Relaxed structures from a DFT study of gaseous Mo(C2H4)(CO)2; name: dicarbonyl(ethylene)molybdenum

They can include metastable forms and fragments. An ion may have rearranged or come apart. Learned potentials proposed many of the starting structures.

The neutral form of Mo(C2H4)(CO)2 (4 C, 4 H, 1 Mo and 2 O atoms, singlet), relaxed in ωB97X-D3(BJ):
11
pbc="F F F"
Mo -1.149 -0.593 -0.145
C 1.001 -0.836 -0.273
C 0.65 -0.518 1.059
H 1.145 -1.888 -0.539
H 1.578 -0.15 -0.882
H 0.537 -1.336 1.778
H 0.947 0.421 1.51
C -1.503 1.094 0.655
O -1.653 2.143 1.118
C -0.881 0.484 -1.69
O -0.672 1.178 -2.591

The cation of Mo(C2H4)(CO)2 (4 C, 4 H, 1 Mo and 2 O atoms, charge +1, doublet), relaxed in ωB97X-D3(BJ):
11
pbc="F F F"
Mo -1.171 -0.548 -0.183
C 0.995 -0.808 -0.28
C 0.642 -0.48 1.034
H 1.084 -1.855 -0.581
H 1.563 -0.114 -0.888
H 0.455 -1.269 1.766
H 0.932 0.472 1.462
C -1.514 1.103 0.86
O -1.679 2.044 1.466
C -0.781 0.445 -1.855
O -0.526 1.011 -2.8

The anion of Mo(C2H4)(CO)2 (4 C, 4 H, 1 Mo and 2 O atoms, charge -1, doublet), relaxed in ωB97X-D3(BJ):
11
pbc="F F F"
Mo -1.09 -0.405 -0.024
C 1.033 -0.473 -0.044
C 0.58 -0.921 1.286
H 1.437 -1.244 -0.71
H 1.58 0.462 -0.14
H 0.716 -1.988 1.501
H 0.806 -0.303 2.153
C -1.43 1.401 0.294
O -1.56 2.562 0.488
C -1.101 0.221 -1.869
O -0.971 0.688 -2.934
